Relaxed structures from a DFT study of interstitial H near the interface of Al2O3 on As-terminated In0.5Ga0.5As(001)

They can include metastable forms and reference structures, such as a clean host or a free molecule. Learned potentials proposed many of the starting structures, and made any amorphous part.

A periodic cell (Al58As56Ga24H5In24O81, charge +1), relaxed in HSE06:
248
Lattice="11.849 0 0 0 11.7451 0 -0.5169 -0.4714 31.2563" pbc="T T T"
H 5.21 11.195 0.054
As 0.945 0.748 0.226
As 7.945 2.075 0.223
As 4.139 4.696 0.182
As 8.133 7.712 0.281
As 10.651 4.834 0.379
H 5.216 5.753 0.38
As 0.65 6.504 0.442
As 9.578 9.688 0.635
As 4.219 10.162 0.571
In 11.795 2.772 1.558
Ga 8.525 0.01 1.736
In 5.747 2.977 1.665
In 5.944 8.573 1.748
Ga 2.579 5.667 1.844
Ga 2.633 11.695 1.752
Ga 9.039 5.931 1.876
In 11.668 8.602 1.859
As 4.165 1.407 3.1
As 10.092 1.394 3.093
As 7.405 4.431 3.104
As 4.122 7.192 3.122
As 1.434 10.116 3.232
As 1.4 4.125 3.304
As 7.31 10.201 3.272
As 10.162 7.298 3.524
Ga 8.711 2.845 4.588
In 11.632 11.633 4.629
In 5.684 -0.064 4.686
Ga 2.864 2.797 4.728
In 5.737 5.762 4.658
Ga 2.822 8.673 4.686
In 11.736 5.668 4.799
Ga 8.708 8.783 4.813
As 1.435 1.312 6.116
As 7.346 1.391 6.094
As 10.042 4.244 6.164
As 4.203 4.278 6.17
As 1.474 7.212 6.17
As 7.296 7.257 6.154
As 4.144 10.168 6.152
As 10.109 10.217 6.21
Ga 8.706 -0.062 7.613
In 11.691 2.788 7.607
Ga 2.816 5.744 7.628
Ga 8.681 5.768 7.607
In 11.699 8.682 7.644
Ga 2.771 11.611 7.637
In 5.783 2.81 7.653
In 5.738 8.72 7.664
As 4.164 1.332 9.093
As 10.085 1.355 9.083
As 1.42 4.29 9.064
As 7.339 4.318 9.109
As 4.154 7.207 9.09
As 10.059 7.223 9.079
As 1.427 10.153 9.119
As 7.355 10.207 9.082
Ga 2.791 2.827 10.536
Ga 8.734 2.841 10.535
In 11.636 5.723 10.549
In 5.771 -0.109 10.605
In 11.666 -0.115 10.571
In 5.715 5.756 10.599
Ga 2.786 8.646 10.567
Ga 8.708 8.728 10.563
As 1.395 1.407 11.996
As 7.373 1.425 12.025
As 1.37 7.189 12.009
As 7.315 7.251 12.014
As 4.204 10.077 11.999
As 10.091 4.232 12.053
As 4.137 4.258 12.065
As 10.09 10.178 12.052
Ga 2.805 -0.133 13.309
Ga 8.665 5.731 13.413
Ga 8.767 -0.004 13.491
Ga 2.681 5.69 13.493
In -0.179 8.669 13.522
In -0.159 2.81 13.61
In 5.801 2.856 13.567
In 5.763 8.659 13.609
As 4.144 1.269 14.801
As 1.439 10.267 14.819
As 4.02 7.136 14.941
As 9.98 7.157 14.882
As 7.413 10.289 14.901
As 10.138 1.357 15.146
As 1.387 4.271 15.147
As 7.319 4.438 15.06
Ga 8.791 8.8 16.32
Ga 2.854 8.876 16.284
In 5.624 -0.185 16.374
Ga 2.779 2.547 16.417
Ga 8.706 2.948 16.469
In 11.528 5.803 16.495
In -0.075 -0.214 16.609
In 5.518 5.733 16.585
As 0.75 7.998 17.495
As 6.581 7.987 17.512
H 8.43 0.337 17.722
As 2.137 0.59 17.785
As 7.322 1.374 17.754
As 4.568 3.52 17.766
As 10.655 9.492 17.918
As 4.686 9.616 17.867
As 9.991 4.509 18.241
H 1.079 7.712 18.946
Al 3 3.954 19.447
O 9.577 -0.245 19.738
O 1.398 4.658 19.761
O 6.869 5.9 19.83
Al -0.172 3.733 19.863
Al 6.905 7.84 19.911
O -0.013 1.945 19.966
Al 8.626 5.711 19.968
Al 1.563 1.038 20.086
Al 7.456 1.736 20.181
O 6.924 9.607 20.202
O 4.494 0.347 20.318
O 8.767 7.482 20.397
Al 10.387 1.04 20.493
O 9.124 2.328 20.514
Al 8.31 10.667 20.518
O 3.81 5.161 20.57
Al 5.601 10.812 20.609
O 2.737 2.5 20.679
O 6.091 2.788 20.702
Al 4.496 1.959 20.755
O 7.1 0.162 20.935
Al 5.465 5.744 20.879
Al 2.118 5.836 21.054
O 5.438 7.507 21.094
O 1.131 -0.139 21.286
O 2.616 7.513 21.426
O 11.14 3.851 21.588
O 8.738 4.95 21.593
O 0.38 6.378 21.619
Al 9.83 8.243 21.658
O -0.319 8.875 21.864
O 9.125 9.872 21.874
Al 9.329 3.314 22.004
Al 4.126 8.31 22.015
O 4.711 10.029 22.011
O 10.49 0.727 22.272
O 6.238 5.118 22.404
Al 1.066 7.834 22.42
Al 0.64 10.385 22.372
O 4.417 2.639 22.499
Al 6.176 3.318 22.453
O 1.979 4.747 22.503
O 7.788 2.54 22.637
Al 0.182 4.968 22.63
Al 2.704 3.173 22.69
Al 7.923 5.884 22.907
O 9.264 7.159 22.98
O 1.905 9.378 23.062
Al 9.73 10.849 23.212
Al 11.41 1.831 23.32
O 1.237 2.405 23.29
Al 4.779 10.964 23.573
O 10.095 2.98 23.66
O 4.087 7.713 23.723
O 5.883 0.729 23.756
O 11.403 10.734 23.823
O 8.459 0.009 24.006
Al 7.464 1.468 24.004
O 3.529 0.498 24.111
O 1.227 7.271 24.124
O 7.081 7.026 24.236
O 6.117 3.138 24.309
O 11.437 5.15 24.318
Al 4.627 1.931 24.416
O 8.317 4.843 24.37
O 6.113 9.985 24.359
O 9.035 9.426 24.518
O 3.215 3.285 24.596
Al 8.795 7.705 24.614
Al 2.564 8.547 24.584
Al 5.383 7.169 24.77
Al 9.952 4.268 24.877
O 3.747 9.952 24.86
Al 7.694 10.433 24.939
O -0.032 1.406 25.008
Al 6.674 4.633 25.076
Al 1.532 2.394 25.178
O 5.102 5.465 25.249
Al 0.824 6.023 25.341
Al -0.126 -0.281 25.394
Al 3.012 -0.304 25.663
O 7.896 1.654 25.796
Al 3.595 4.598 25.783
O 2.495 5.904 25.954
O 9.566 6.978 25.956
Al 5.307 9.831 25.977
O 1.346 10.739 25.962
O 4.929 1.973 26.248
O 1.002 3.715 26.201
O 2.448 1.301 26.264
O 5.323 8.071 26.303
O 9.861 3.438 26.431
O 2.218 8.434 26.362
O 10.322 0.031 26.476
Al 9.522 1.653 26.583
O 7.095 10.239 26.579
Al 6.55 2.335 26.725
O 6.817 4.095 26.727
O 0.302 6.665 26.938
O 4.424 11.116 26.854
Al 10.597 7.533 27.224
O 11.148 9.227 27.281
O 3.504 3.847 27.435
Al 1.131 9.555 27.37
Al 3.497 2.031 27.506
Al 2.158 6.962 27.483
Al 1.115 3.659 27.945
Al 5.22 7.594 28.026
Al 10.605 10.806 27.974
Al 7.665 10.021 28.244
Al 9.692 3.697 28.274
Al 6.76 4.82 28.328
O 3.84 6.522 28.27
O 9.371 1.924 28.355
O 6.889 2.027 28.397
O 6.593 6.554 28.417
O 8.351 8.468 28.409
O 0.431 11.113 28.399
O 1.838 2.127 28.589
O 11.355 4.103 28.642
Al 4.752 11.247 28.605
O 8.464 4.895 28.747
O 1.695 5.279 28.691
O 1.78 8.429 28.721
O 4.713 9.136 28.749
O 9.031 11.11 28.701
O 10.316 6.755 28.813
O 4.437 1.337 28.889
Al 3.625 4.871 28.955
O 6.533 11.187 28.99
Al 8.423 6.845 29.065
O 2.947 11.031 29.09
Al 7.992 0.811 29.172
O 5.421 4.088 29.203
Al 1.536 0.464 29.314
Al -0.088 5.738 29.275
Al 3.091 9.294 29.52
Al 5.667 2.346 29.672
H 9.454 9.413 30.454

A periodic cell (Al58As56Ga24H5In24O81, net moment 1 μB), relaxed in HSE06:
248
Lattice="11.849 0 0 0 11.7451 0 -0.5169 -0.4714 31.2563" pbc="T T T"
H 5.252 11.162 0.014
As 4.036 4.721 0.112
As 0.983 0.686 0.255
As 8.185 7.639 0.302
As 8.442 1.833 0.376
As 10.647 4.734 0.395
H 5.219 5.639 0.366
As 0.621 6.436 0.461
As 4.263 10.131 0.546
As 9.673 9.573 0.654
In 5.994 2.753 1.298
In 11.793 2.683 1.59
In 5.998 8.543 1.731
Ga 2.589 5.658 1.822
Ga 8.743 11.619 1.808
Ga 2.718 11.683 1.764
Ga 9.058 5.83 1.904
In 11.736 8.53 1.889
As 4.31 1.421 3
As 7.409 4.278 3.014
As 4.177 7.151 3.112
As 10.222 1.293 3.234
As 1.514 10.067 3.233
As 1.448 4.08 3.286
As 7.384 10.137 3.286
As 10.2 7.223 3.53
Ga 8.757 2.788 4.576
In 5.804 5.665 4.582
In 5.735 11.658 4.632
Ga 2.969 2.761 4.656
Ga 2.897 8.628 4.683
In 11.766 11.554 4.716
In -0.059 5.606 4.796
Ga 8.753 8.71 4.819
As 1.561 1.288 6.123
As 7.391 1.337 6.092
As 7.334 7.17 6.132
As 4.216 10.14 6.139
As 4.263 4.239 6.15
As 10.083 4.196 6.164
As 1.525 7.168 6.163
As 10.161 10.145 6.226
Ga 8.756 -0.112 7.602
In -0.097 2.738 7.576
In 5.831 2.766 7.635
Ga 2.868 5.699 7.608
Ga 8.728 5.72 7.601
In -0.097 8.622 7.65
In 5.793 8.663 7.629
Ga 2.856 11.576 7.641
As 4.224 1.302 9.109
As 10.135 1.317 9.07
As 1.464 4.249 9.053
As 7.38 4.276 9.106
As 4.198 7.173 9.078
As 10.099 7.177 9.088
As 1.479 10.118 9.111
As 7.396 10.156 9.072
Ga 2.83 2.794 10.531
Ga 8.778 2.803 10.522
In -0.169 5.676 10.542
In -0.139 -0.153 10.556
In 5.824 -0.153 10.599
In 5.753 5.72 10.585
Ga 2.829 8.611 10.556
Ga 8.748 8.691 10.556
As 1.424 1.379 11.994
As 7.412 1.394 12.023
As 1.404 7.157 12.002
As 7.345 7.221 12.01
As 4.237 10.05 11.998
As 10.124 10.153 12.048
As 4.167 4.234 12.063
As 10.122 4.199 12.053
Ga 2.834 -0.159 13.303
Ga 8.692 5.704 13.406
Ga 8.801 -0.029 13.489
Ga 2.708 5.664 13.49
In -0.149 8.64 13.509
In -0.133 2.779 13.608
In 5.829 2.827 13.556
In 5.792 8.631 13.603
As 4.163 1.252 14.8
As 1.456 10.248 14.813
As 4.041 7.116 14.939
As 10.001 7.139 14.875
As 7.437 10.268 14.897
As 1.403 4.25 15.148
As 7.334 4.419 15.055
As 10.154 1.342 15.155
Ga 8.811 8.781 16.316
Ga 2.871 8.859 16.274
In 5.646 -0.202 16.364
Ga 2.791 2.526 16.418
Ga 8.715 2.938 16.473
In 11.54 5.787 16.495
In -0.059 -0.232 16.605
In 5.536 5.718 16.586
As 0.764 7.983 17.494
As 6.592 7.98 17.511
H 8.43 0.338 17.744
As 2.139 0.578 17.796
As 7.32 1.372 17.758
As 4.56 3.519 17.778
As 10.669 9.476 17.917
As 4.691 9.606 17.856
As 9.972 4.529 18.248
H 1.095 7.698 18.945
Al 2.981 3.972 19.445
O 9.572 -0.23 19.744
O 1.379 4.677 19.753
O 6.854 5.921 19.838
Al -0.192 3.755 19.864
Al 6.89 7.863 19.914
O -0.036 1.967 19.958
Al 8.609 5.735 19.987
Al 1.539 1.059 20.085
Al 7.433 1.756 20.186
O 6.91 9.632 20.201
O 4.488 0.37 20.32
O 8.748 7.509 20.408
Al 10.366 1.064 20.5
O 9.097 2.35 20.521
Al 8.298 10.69 20.523
O 3.789 5.188 20.56
Al 5.592 10.838 20.624
O 2.715 2.518 20.664
O 6.074 2.808 20.705
Al 4.474 1.984 20.754
O 7.09 0.184 20.944
Al 5.444 5.77 20.879
Al 2.097 5.863 21.043
O 5.416 7.534 21.087
O 1.094 -0.11 21.289
O 2.597 7.542 21.412
O 11.115 3.873 21.587
O 8.713 4.977 21.615
O 0.358 6.406 21.596
Al 9.803 8.274 21.674
O -0.347 8.903 21.858
O 9.098 9.905 21.889
Al 9.296 3.334 22.015
Al 4.106 8.336 22.014
O 4.693 10.055 22.016
O 10.461 0.763 22.277
O 6.206 5.143 22.402
Al 1.045 7.866 22.399
Al 0.6 10.415 22.379
O 4.389 2.674 22.49
Al 6.149 3.343 22.456
O 1.955 4.782 22.495
Al 0.153 5.003 22.618
O 7.76 2.565 22.657
Al 2.686 3.213 22.705
Al 7.886 5.914 22.931
O 9.241 7.189 22.993
O 1.877 9.41 23.051
Al 9.683 10.886 23.238
Al 11.384 1.869 23.318
O 1.21 2.45 23.282
Al 4.748 10.996 23.581
O 10.065 3.013 23.665
O 4.063 7.733 23.716
O 5.846 0.761 23.769
O 11.363 10.759 23.828
O 8.43 0.074 24.041
O 3.497 0.535 24.114
Al 7.407 1.524 24.054
O 1.205 7.295 24.093
O 7.049 7.086 24.204
O 6.089 3.153 24.306
O 11.393 5.19 24.297
Al 4.6 1.961 24.448
O 8.272 4.872 24.399
O 6.085 10.031 24.368
O 8.992 9.481 24.518
O 3.195 3.323 24.596
Al 8.749 7.758 24.613
Al 2.534 8.573 24.575
Al 5.36 7.184 24.764
Al 9.922 4.296 24.885
O 3.713 9.982 24.851
O -0.049 1.431 24.992
Al 7.656 10.49 24.965
Al 6.65 4.605 25.129
Al 1.495 2.431 25.17
O 5.098 5.48 25.271
Al 0.795 6.052 25.312
Al -0.163 -0.245 25.398
Al 2.976 -0.271 25.662
Al 3.563 4.637 25.793
O 7.803 1.655 25.877
O 2.467 5.947 25.921
O 9.496 7.034 25.966
Al 5.271 9.859 25.982
O 1.313 10.78 25.96
O 2.413 1.343 26.25
O 0.949 3.764 26.17
O 4.896 2.033 26.284
O 5.294 8.097 26.283
O 2.176 8.476 26.345
O 9.813 3.456 26.43
O 10.287 0.077 26.474
Al 9.453 1.677 26.611
O 7.05 10.263 26.596
O 6.797 4.081 26.777
O 4.39 11.158 26.841
Al 6.496 2.328 26.886
O 0.258 6.723 26.87
Al 10.566 7.566 27.21
O 11.107 9.266 27.269
O 3.397 3.895 27.441
Al 1.091 9.595 27.367
Al 3.421 2.081 27.512
Al 2.1 7.002 27.462
Al 1.08 3.715 27.919
Al 5.187 7.626 28.007
Al 10.561 10.839 27.973
O 3.788 6.581 28.229
Al 9.649 3.728 28.291
Al 7.617 10.063 28.268
O 9.3 1.967 28.362
Al 6.719 4.861 28.354
O 6.561 6.596 28.405
O 8.303 8.511 28.447
O 0.388 11.151 28.392
O 6.812 2.101 28.596
O 1.764 2.16 28.572
O 11.316 4.137 28.628
O 1.619 5.368 28.646
Al 4.706 11.296 28.599
O 1.738 8.469 28.706
O 4.684 9.175 28.712
O 8.99 11.142 28.686
O 8.429 4.936 28.761
O 10.296 6.79 28.803
O 4.361 1.378 28.866
Al 3.556 4.959 28.965
O 6.482 11.238 29
Al 8.394 6.881 29.076
O 2.909 11.052 29.081
O 5.323 4.184 29.16
Al 1.498 0.491 29.322
Al 7.967 0.836 29.266
Al -0.134 5.758 29.306
Al 3.067 9.313 29.503
Al 5.459 2.466 29.764
H 9.514 9.361 30.474

A periodic cell (Al58As56Ga24H5In24O81, charge -1), relaxed in HSE06:
248
Lattice="11.849 0 0 0 11.7451 0 -0.5169 -0.4714 31.2563" pbc="T T T"
As 3.953 4.701 0.015
As 8.173 7.605 0.309
As 1.596 1.248 0.386
As 8.85 1.622 0.398
As 10.627 4.743 0.381
H 5.25 5.396 0.373
H 2.583 2.391 0.518
As 0.631 6.383 0.47
As 3.567 9.331 0.594
As 9.709 9.483 0.702
In 6.403 2.543 1.16
In 5.875 8.606 1.548
In 11.47 2.606 1.635
Ga 2.622 5.597 1.816
Ga 2.979 11.411 1.754
Ga 9.047 5.795 1.924
In 11.806 8.461 1.907
Ga 8.807 11.496 1.903
As 4.467 1.321 2.925
As 7.463 4.177 3.035
As 4.237 7.065 3.119
As 1.427 3.963 3.22
As 7.335 10.024 3.261
As 1.505 10.057 3.279
As 10.221 1.154 3.425
As 10.239 7.158 3.538
Ga 3.006 2.648 4.547
In 5.811 5.562 4.576
Ga 2.923 8.541 4.645
In 5.766 11.587 4.646
Ga 8.775 2.74 4.654
In -0.007 5.512 4.774
Ga 8.737 8.615 4.79
In -0.033 11.457 4.862
As 7.401 1.26 6.137
As 4.258 4.123 6.125
As 7.346 7.074 6.135
As 4.228 10.063 6.139
As 1.626 1.245 6.152
As 10.125 4.156 6.201
As 1.538 7.106 6.155
As 10.127 10.04 6.256
In -0.063 2.678 7.584
In 5.823 2.692 7.643
Ga 2.885 5.62 7.578
Ga 8.751 5.666 7.618
In 5.806 8.586 7.613
Ga 8.763 11.559 7.629
In -0.095 8.533 7.65
Ga 2.891 11.503 7.65
As 4.236 1.233 9.142
As 10.156 1.256 9.078
As 1.486 4.194 9.067
As 7.385 4.21 9.107
As 4.207 7.1 9.07
As 10.109 7.114 9.123
As 1.485 10.049 9.107
As 7.394 10.082 9.089
Ga 2.842 2.737 10.542
Ga 8.79 2.744 10.517
Ga 2.838 8.545 10.544
In -0.152 5.612 10.553
In 5.764 5.661 10.58
Ga 8.755 8.635 10.569
In -0.121 11.531 10.556
In 5.837 11.526 10.615
As 1.429 1.325 12.004
As 7.424 1.342 12.031
As 1.415 7.103 12.012
As 7.346 7.166 12.02
As 4.236 9.99 12.006
As 10.127 4.142 12.062
As 4.176 4.185 12.073
As 10.131 10.108 12.057
Ga 2.84 11.536 13.308
Ga 8.699 5.654 13.407
Ga 8.813 -0.072 13.494
Ga 2.717 5.614 13.497
In -0.139 8.595 13.505
In -0.128 2.727 13.614
In 5.839 2.78 13.555
In 5.794 8.581 13.607
As 4.168 1.211 14.804
As 1.454 10.207 14.82
As 10.004 7.1 14.873
As 7.442 10.229 14.898
As 4.042 7.071 14.951
As 7.336 4.378 15.06
As 10.156 1.303 15.171
As 1.405 4.204 15.157
Ga 8.816 8.743 16.314
Ga 2.873 8.823 16.273
In 5.654 -0.238 16.364
Ga 2.793 2.481 16.424
Ga 8.715 2.906 16.48
In 11.542 5.754 16.491
In 5.545 5.682 16.592
In -0.057 11.475 16.614
As 0.763 7.949 17.498
As 6.591 7.958 17.508
H 8.428 0.314 17.763
As 2.135 0.542 17.809
As 7.317 1.347 17.768
As 4.558 3.488 17.788
As 10.667 9.438 17.921
As 4.685 9.579 17.854
As 9.956 4.528 18.251
H 1.088 7.658 18.949
Al 2.974 3.982 19.434
O 9.583 -0.222 19.747
O 1.373 4.69 19.734
O 6.852 5.933 19.836
Al -0.199 3.77 19.858
Al 6.888 7.88 19.909
O -0.04 1.983 19.951
Al 8.605 5.75 19.992
Al 1.533 1.074 20.083
Al 7.433 1.767 20.192
O 6.912 9.653 20.19
O 4.507 0.394 20.31
O 8.741 7.526 20.408
Al 10.368 1.078 20.504
O 9.095 2.361 20.526
O 3.784 5.211 20.535
Al 8.303 10.706 20.524
O 2.708 2.529 20.641
Al 5.603 10.862 20.634
Al 4.474 2.013 20.731
O 6.082 2.828 20.7
Al 5.439 5.788 20.871
O 7.1 0.197 20.96
Al 2.093 5.888 21.016
O 5.414 7.555 21.075
O 1.079 -0.086 21.292
O 2.597 7.569 21.387
O 11.109 3.893 21.578
O 8.708 4.999 21.622
O 0.352 6.43 21.556
Al 9.792 8.295 21.675
O -0.36 8.927 21.845
O 9.089 9.925 21.899
Al 9.286 3.353 22.018
Al 4.106 8.36 22
O 4.693 10.079 22.014
O 10.46 0.78 22.281
O 6.196 5.165 22.393
Al 1.039 7.891 22.364
Al 0.577 10.44 22.38
O 4.383 2.709 22.466
Al 6.143 3.365 22.453
O 1.951 4.815 22.471
Al 0.147 5.036 22.597
O 7.753 2.586 22.664
Al 2.689 3.252 22.706
Al 7.871 5.936 22.937
O 9.229 7.217 22.995
O 1.867 9.435 23.027
Al 11.382 1.901 23.304
O 1.206 2.495 23.262
Al 9.661 10.904 23.259
Al 4.735 11.027 23.582
O 10.059 3.036 23.661
O 4.06 7.756 23.701
O 5.833 0.792 23.773
O 11.347 10.768 23.839
O 1.201 7.305 24.042
O 8.419 0.113 24.06
O 3.487 0.57 24.106
Al 7.388 1.562 24.077
O 7.033 7.122 24.185
O 6.079 3.178 24.3
O 11.368 5.225 24.266
O 8.257 4.896 24.404
O 6.069 10.068 24.372
Al 4.592 1.992 24.462
Al 2.527 8.588 24.541
O 8.966 9.518 24.52
O 3.195 3.363 24.582
Al 8.723 7.794 24.61
Al 5.35 7.207 24.763
O 3.69 10.015 24.836
Al 9.914 4.319 24.882
O -0.035 1.451 24.963
Al 7.633 10.53 24.983
Al 1.485 2.471 25.151
Al 6.644 4.609 25.153
O 5.1 5.502 25.275
Al 0.782 6.078 25.276
Al -0.177 -0.209 25.399
Al 2.963 -0.235 25.658
Al 3.551 4.676 25.791
O 7.762 1.674 25.909
O 2.454 5.986 25.88
O 9.453 7.077 25.97
Al 5.248 9.887 25.985
O 1.293 10.846 26.008
O 0.92 3.813 26.126
O 2.414 1.391 26.224
O 4.887 2.09 26.293
O 5.277 8.128 26.273
O 2.141 8.509 26.287
O 9.797 3.481 26.425
O 10.288 0.134 26.478
Al 9.415 1.711 26.634
O 7.021 10.286 26.607
O 6.798 4.095 26.798
O 0.23 6.775 26.803
O 4.371 11.196 26.831
Al 6.474 2.348 26.962
Al 10.55 7.6 27.196
O 11.085 9.312 27.239
Al 1.07 9.605 27.344
O 3.33 3.943 27.433
Al 2.071 7.043 27.428
Al 3.399 2.132 27.502
Al 1.073 3.776 27.881
Al 5.169 7.671 28.008
Al 10.53 10.869 27.967
O 3.764 6.631 28.174
Al 9.635 3.767 28.302
Al 7.585 10.092 28.285
O 9.262 2.015 28.371
Al 6.7 4.902 28.367
O 6.542 6.638 28.404
O 1.715 2.188 28.52
O 8.286 8.547 28.47
O 0.33 11.172 28.483
Al 4.679 -0.427 28.601
O 11.308 4.175 28.61
O 1.576 5.447 28.595
O 1.716 8.504 28.639
O 8.956 11.179 28.647
O 6.766 2.132 28.679
O 4.67 9.226 28.704
O 4.312 1.41 28.845
O 8.417 4.981 28.758
O 10.301 6.83 28.794
Al 3.525 5.041 28.969
O 6.452 11.27 29.022
O 5.277 4.235 29.116
Al 8.387 6.915 29.096
O 2.9 11.064 29.095
Al 1.516 0.516 29.255
Al 7.937 0.859 29.307
Al -0.144 5.791 29.318
Al 3.042 9.31 29.534
Al 5.336 2.537 29.819
H 9.504 9.363 30.527

A periodic cell (Al58As56Ga24H5In24O81, charge -1), relaxed in HSE06:
248
Lattice="11.849 0 0 0 11.7451 0 -0.5169 -0.4714 31.2563" pbc="T T T"
As 3.906 4.638 0.005
As 1.026 0.616 0.278
As 8.218 7.59 0.325
As 8.821 1.68 0.391
As 10.659 4.703 0.402
H 5.197 5.336 0.383
As 0.612 6.417 0.466
As 4.295 10.11 0.529
As 9.716 9.51 0.681
In 6.403 2.573 1.155
In 11.704 2.574 1.556
In 6.027 8.51 1.72
Ga 2.588 5.59 1.769
Ga 2.812 11.705 1.777
Ga 9.101 5.785 1.937
In 11.792 8.509 1.904
Ga 8.867 11.557 1.877
As 4.451 1.438 2.949
As 7.482 4.201 3.027
As 4.202 7.09 3.078
As 1.452 4.002 3.244
As 1.585 10.051 3.232
As 7.418 10.092 3.3
As 10.285 1.237 3.365
As 10.255 7.192 3.546
In 5.84 5.608 4.542
Ga 3.039 2.731 4.591
Ga 8.811 2.759 4.633
In 5.76 11.634 4.616
Ga 2.948 8.58 4.664
In -0.001 5.546 4.778
Ga 8.786 8.665 4.823
In 0.006 11.495 4.776
As 1.647 1.269 6.13
As 7.419 1.291 6.111
As 4.298 4.205 6.137
As 7.365 7.116 6.124
As 4.26 10.1 6.137
As 10.138 4.18 6.198
As 1.563 7.13 6.155
As 10.197 10.096 6.244
In -0.04 2.699 7.57
In 5.858 2.733 7.628
Ga 2.907 5.667 7.596
Ga 8.766 5.695 7.609
In -0.06 8.572 7.65
In 5.833 8.621 7.614
Ga 2.909 11.542 7.642
Ga 8.793 11.598 7.605
As 4.26 1.275 9.124
As 10.173 1.29 9.07
As 1.504 4.22 9.058
As 7.406 4.245 9.107
As 4.23 7.145 9.077
As 10.129 7.149 9.106
As 1.512 10.087 9.108
As 7.427 10.12 9.075
Ga 2.861 2.768 10.535
Ga 8.809 2.776 10.515
In -0.137 5.641 10.54
In -0.107 11.562 10.55
In 5.781 5.692 10.581
Ga 2.859 8.584 10.551
Ga 8.777 8.667 10.561
In 5.859 11.562 10.598
As 1.445 1.356 11.997
As 7.44 1.372 12.025
As 1.428 7.133 12.003
As 7.366 7.199 12.013
As 4.261 10.029 12.001
As 4.19 4.214 12.069
As 10.144 4.176 12.057
As 10.148 10.137 12.053
Ga 2.855 -0.178 13.303
Ga 8.713 5.683 13.406
Ga 8.826 -0.045 13.491
Ga 2.727 5.643 13.491
In -0.126 8.619 13.502
In -0.115 2.756 13.609
In 5.851 2.806 13.552
In 5.812 8.611 13.601
As 4.178 1.24 14.802
As 1.468 10.233 14.811
As 4.055 7.102 14.939
As 10.017 7.127 14.874
As 7.455 10.255 14.898
As 7.346 4.406 15.056
As 10.166 1.331 15.166
As 1.415 4.234 15.153
Ga 2.883 8.848 16.267
Ga 8.826 8.769 16.316
In 5.662 -0.215 16.361
Ga 2.801 2.51 16.421
Ga 8.721 2.932 16.479
In 11.549 5.776 16.495
In -0.048 -0.246 16.604
In 5.548 5.708 16.586
As 0.775 7.972 17.494
As 6.6 7.977 17.51
H 8.43 0.341 17.763
As 2.139 0.568 17.804
As 7.317 1.373 17.765
As 4.557 3.521 17.786
As 10.68 9.464 17.919
As 4.694 9.6 17.85
As 9.958 4.545 18.251
H 1.106 7.688 18.945
Al 2.968 3.987 19.44
O 9.569 -0.218 19.746
O 1.365 4.694 19.743
O 6.841 5.94 19.841
O -0.051 1.986 19.95
Al -0.206 3.773 19.862
Al 6.878 7.883 19.915
Al 8.596 5.755 19.995
Al 1.523 1.077 20.082
Al 7.418 1.773 20.194
O 6.9 9.654 20.2
O 4.489 0.39 20.319
O 8.734 7.53 20.411
Al 10.354 1.083 20.503
O 9.082 2.367 20.524
O 3.773 5.213 20.548
Al 8.291 10.709 20.525
O 2.699 2.53 20.64
Al 5.589 10.86 20.64
O 6.06 2.826 20.706
Al 4.457 2.006 20.751
Al 5.427 5.792 20.877
O 7.086 0.201 20.955
Al 2.082 5.888 21.03
O 5.4 7.558 21.081
O 1.07 -0.087 21.288
O 2.583 7.568 21.399
O 11.098 3.895 21.581
O 8.696 5 21.623
O 0.342 6.431 21.575
Al 9.785 8.295 21.681
O 11.482 8.926 21.853
O 9.081 9.927 21.897
Al 9.275 3.352 22.019
Al 4.091 8.359 22.012
O 4.681 10.078 22.021
O 10.445 0.788 22.278
O 6.184 5.164 22.397
Al 1.03 7.892 22.384
Al 0.572 10.44 22.383
O 4.366 2.708 22.479
Al 6.128 3.365 22.458
O 1.938 4.813 22.484
Al 0.133 5.032 22.607
O 7.74 2.586 22.663
Al 2.674 3.252 22.725
Al 7.861 5.935 22.941
O 9.22 7.215 22.998
O 1.857 9.436 23.041
Al 11.367 1.897 23.313
O 1.191 2.489 23.274
Al 9.65 10.905 23.257
Al 4.725 11.024 23.59
O 10.046 3.038 23.662
O 4.043 7.753 23.71
O 5.819 0.791 23.771
O 11.335 10.777 23.832
O 8.406 0.111 24.056
O 3.475 0.565 24.114
Al 7.374 1.559 24.075
O 1.186 7.315 24.069
O 7.022 7.119 24.185
O 6.067 3.175 24.304
O 11.36 5.222 24.278
O 8.245 4.895 24.408
O 6.062 10.068 24.377
Al 4.578 1.988 24.469
O 8.958 9.517 24.518
O 3.178 3.358 24.594
Al 8.713 7.793 24.612
Al 2.509 8.595 24.57
Al 5.338 7.199 24.761
O 3.687 10.008 24.847
Al 9.901 4.318 24.886
O -0.058 1.452 24.977
Al 7.628 10.529 24.985
Al 1.466 2.464 25.167
Al 6.632 4.605 25.157
O 5.086 5.495 25.28
Al 0.772 6.073 25.292
Al -0.187 -0.216 25.401
Al 2.951 -0.241 25.663
Al 3.538 4.669 25.803
O 7.747 1.668 25.906
O 2.444 5.983 25.895
O 9.443 7.075 25.973
Al 5.243 9.881 25.991
O 1.29 10.814 25.96
O 0.909 3.808 26.144
O 2.391 1.38 26.237
O 4.867 2.087 26.299
O 5.274 8.117 26.27
O 2.143 8.509 26.334
O 9.782 3.474 26.425
O 10.26 0.116 26.467
Al 9.403 1.7 26.627
O 7.018 10.278 26.608
O 6.786 4.088 26.799
O 0.221 6.771 26.819
O 4.369 11.196 26.832
Al 6.457 2.341 26.959
Al 10.539 7.596 27.2
O 11.076 9.3 27.257
O 3.314 3.934 27.445
Al 2.058 7.032 27.45
Al 1.062 9.63 27.367
Al 3.368 2.121 27.522
Al 1.062 3.764 27.901
Al 5.165 7.648 27.995
Al 10.527 10.869 27.969
O 3.753 6.621 28.193
Al 9.623 3.753 28.301
Al 7.58 10.09 28.286
O 9.254 2.002 28.365
Al 6.692 4.884 28.373
O 6.537 6.621 28.403
O 0.355 11.183 28.385
O 8.264 8.54 28.479
Al 4.673 -0.403 28.598
O 1.706 2.183 28.554
O 11.292 4.166 28.616
O 1.559 5.444 28.606
O 6.76 2.134 28.674
O 1.709 8.502 28.695
O 4.662 9.201 28.682
O 8.952 11.172 28.656
O 8.407 4.966 28.767
O 10.279 6.82 28.793
O 4.31 1.411 28.851
Al 3.514 5.025 28.979
O 6.443 11.269 29.014
O 5.265 4.234 29.126
Al 8.373 6.904 29.088
O 2.882 11.07 29.071
Al 1.47 0.513 29.329
Al 7.932 0.859 29.307
Al -0.166 5.782 29.32
Al 3.052 9.331 29.491
Al 5.335 2.536 29.821
H 9.538 9.339 30.504
H 4.777 10.654 31.241
